Relaxed surfaces of CrRu3 (P63/mmc)

Miller indices refer to the conventional cell with roughly a = 5.3 Å, c = 4.2 Å. A slab's termination, or an adsorbate's site, needn't be the most stable one. Unless it was free, the lattice is the bulk crystal's, which may come from another functional.

A (0001) slab (6 Cr and 18 Ru atoms, net moment 5.8 μB), relaxed in r2SCAN:
24
Lattice="5.3922 0 0 -2.6961 4.6698 0 0 0 25.0699" pbc="T T F"
Cr 0 3.113 7.231
Ru 1.357 0.783 7.293
Ru 4.036 0.783 7.293
Ru 2.696 3.103 7.293
Ru 0 1.575 9.339
Cr 2.696 1.557 9.316
Ru -1.332 3.882 9.339
Ru 1.332 3.882 9.339
Ru 1.357 0.784 11.459
Ru 4.035 0.784 11.459
Cr 0 3.113 11.497
Ru 2.696 3.103 11.459
Ru 0 1.567 13.611
Cr 2.696 1.557 13.573
Ru -1.339 3.886 13.611
Ru 1.339 3.886 13.611
Ru 1.364 0.788 15.731
Ru 4.028 0.788 15.731
Ru 2.696 3.094 15.731
Cr 0 3.113 15.754
Ru 0 1.566 17.777
Cr 2.696 1.557 17.839
Ru -1.34 3.887 17.777
Ru 1.34 3.887 17.777

A (10-10) slab (6 Cr and 18 Ru atoms, net moment 4.6 μB), relaxed in r2SCAN:
24
Lattice="4.2599 0 0 0 5.3922 0 0 0 26.8618" pbc="T T F"
Ru 3.195 1.337 7.307
Ru 3.195 4.055 7.307
Ru 1.065 0 7.993
Cr 1.065 2.696 8.01
Cr 3.195 0 9.536
Ru 3.195 2.696 9.514
Ru 1.065 1.334 10.307
Ru 1.065 4.058 10.307
Ru 3.195 1.339 11.888
Ru 3.195 4.053 11.888
Cr 1.065 0 12.654
Ru 1.065 2.696 12.667
Ru 3.195 0 14.195
Cr 3.195 2.696 14.208
Ru 1.065 1.357 14.974
Ru 1.065 4.035 14.974
Ru 3.195 1.362 16.555
Ru 3.195 4.03 16.555
Ru 1.065 0 17.348
Cr 1.065 2.696 17.326
Cr 3.195 0 18.852
Ru 3.195 2.696 18.868
Ru 1.065 1.359 19.555
Ru 1.065 4.033 19.555

A (20-21) slab (10 Cr and 30 Ru atoms, net moment 9 μB), relaxed in r2SCAN:
40
Lattice="5.3922 0 0 2.6961 9.7157 0 0 0 22.9609" pbc="T T F"
Cr 2.697 3.868 7.233
Ru 5.394 3.993 7.322
Ru 3.985 8.743 7.303
Ru 6.799 8.743 7.303
Ru 2.696 1.209 7.58
Cr 5.392 1.334 7.571
Ru 4.018 6.159 7.602
Ru 6.767 6.16 7.602
Ru 1.339 2.807 9.261
Ru 4.054 2.807 9.26
Ru 5.392 7.647 9.256
Cr 2.696 7.68 9.301
Ru 1.336 0.169 9.576
Ru 4.056 0.169 9.576
Cr 5.392 5.049 9.586
Ru 2.696 5.054 9.566
Ru 2.696 1.68 11.312
Cr 5.392 1.684 11.325
Ru 4.052 6.528 11.307
Ru 6.732 6.528 11.307
Ru 2.696 8.773 11.649
Cr 5.392 8.77 11.636
Ru 1.34 3.925 11.654
Ru 4.052 3.926 11.654
Ru 1.36 0.569 13.385
Ru 4.032 0.569 13.385
Ru 2.696 5.399 13.395
Cr 5.392 5.405 13.375
Cr 2.696 2.773 13.66
Ru 5.392 2.807 13.705
Ru 4.054 7.647 13.7
Ru 6.73 7.646 13.701
Ru 1.375 4.294 15.359
Ru 4.017 4.294 15.359
Cr 5.392 9.12 15.39
Ru 2.696 9.244 15.381
Ru 5.391 6.46 15.639
Ru 1.407 1.71 15.658
Ru 3.985 1.71 15.658
Cr 2.696 6.585 15.728

A (10-12) slab (12 Cr and 36 Ru atoms, net moment 12 μB), relaxed in r2SCAN:
48
Lattice="5.3922 0 0 0 10.2652 0 0 0 25.3969" pbc="T T F"
Ru 1.358 0.639 7.363
Ru 4.034 0.639 7.363
Cr 0 4.985 7.595
Ru 2.696 5.032 7.736
Cr 0 8.761 8.228
Ru 2.696 8.855 8.257
Ru 1.388 2.925 8.477
Ru 4.004 2.925 8.477
Ru 1.328 6.661 9.133
Ru 4.065 6.661 9.133
Ru 0 0.771 9.49
Cr 2.696 0.775 9.501
Ru 0 4.502 10.091
Cr 2.696 4.485 10.136
Ru 1.338 8.956 10.456
Ru 4.055 8.956 10.456
Ru 1.361 2.385 11.055
Ru 4.031 2.385 11.055
Cr 0 6.807 11.408
Ru 2.696 6.795 11.393
Cr 0 0.273 12.077
Ru 2.696 0.278 12.069
Ru 1.355 4.702 12.375
Ru 4.037 4.702 12.375
Ru 1.341 8.386 13.022
Ru 4.051 8.386 13.022
Ru 0 2.544 13.328
Cr 2.696 2.55 13.32
Ru 0 6.292 14.004
Cr 2.696 6.281 13.989
Ru 1.335 0.437 14.342
Ru 4.057 0.437 14.342
Ru 1.358 4.132 14.941
Ru 4.034 4.132 14.941
Cr 0 8.603 15.26
Ru 2.696 8.585 15.306
Cr 0 2.047 15.896
Ru 2.696 2.052 15.907
Ru 1.369 6.427 16.264
Ru 4.024 6.427 16.264
Ru 1.308 10.163 16.92
Ru 4.084 10.163 16.92
Ru 0 4.233 17.14
Cr 2.696 4.326 17.168
Ru 0 8.055 17.661
Cr 2.696 8.103 17.802
Ru 1.338 2.184 18.034
Ru 4.054 2.184 18.034
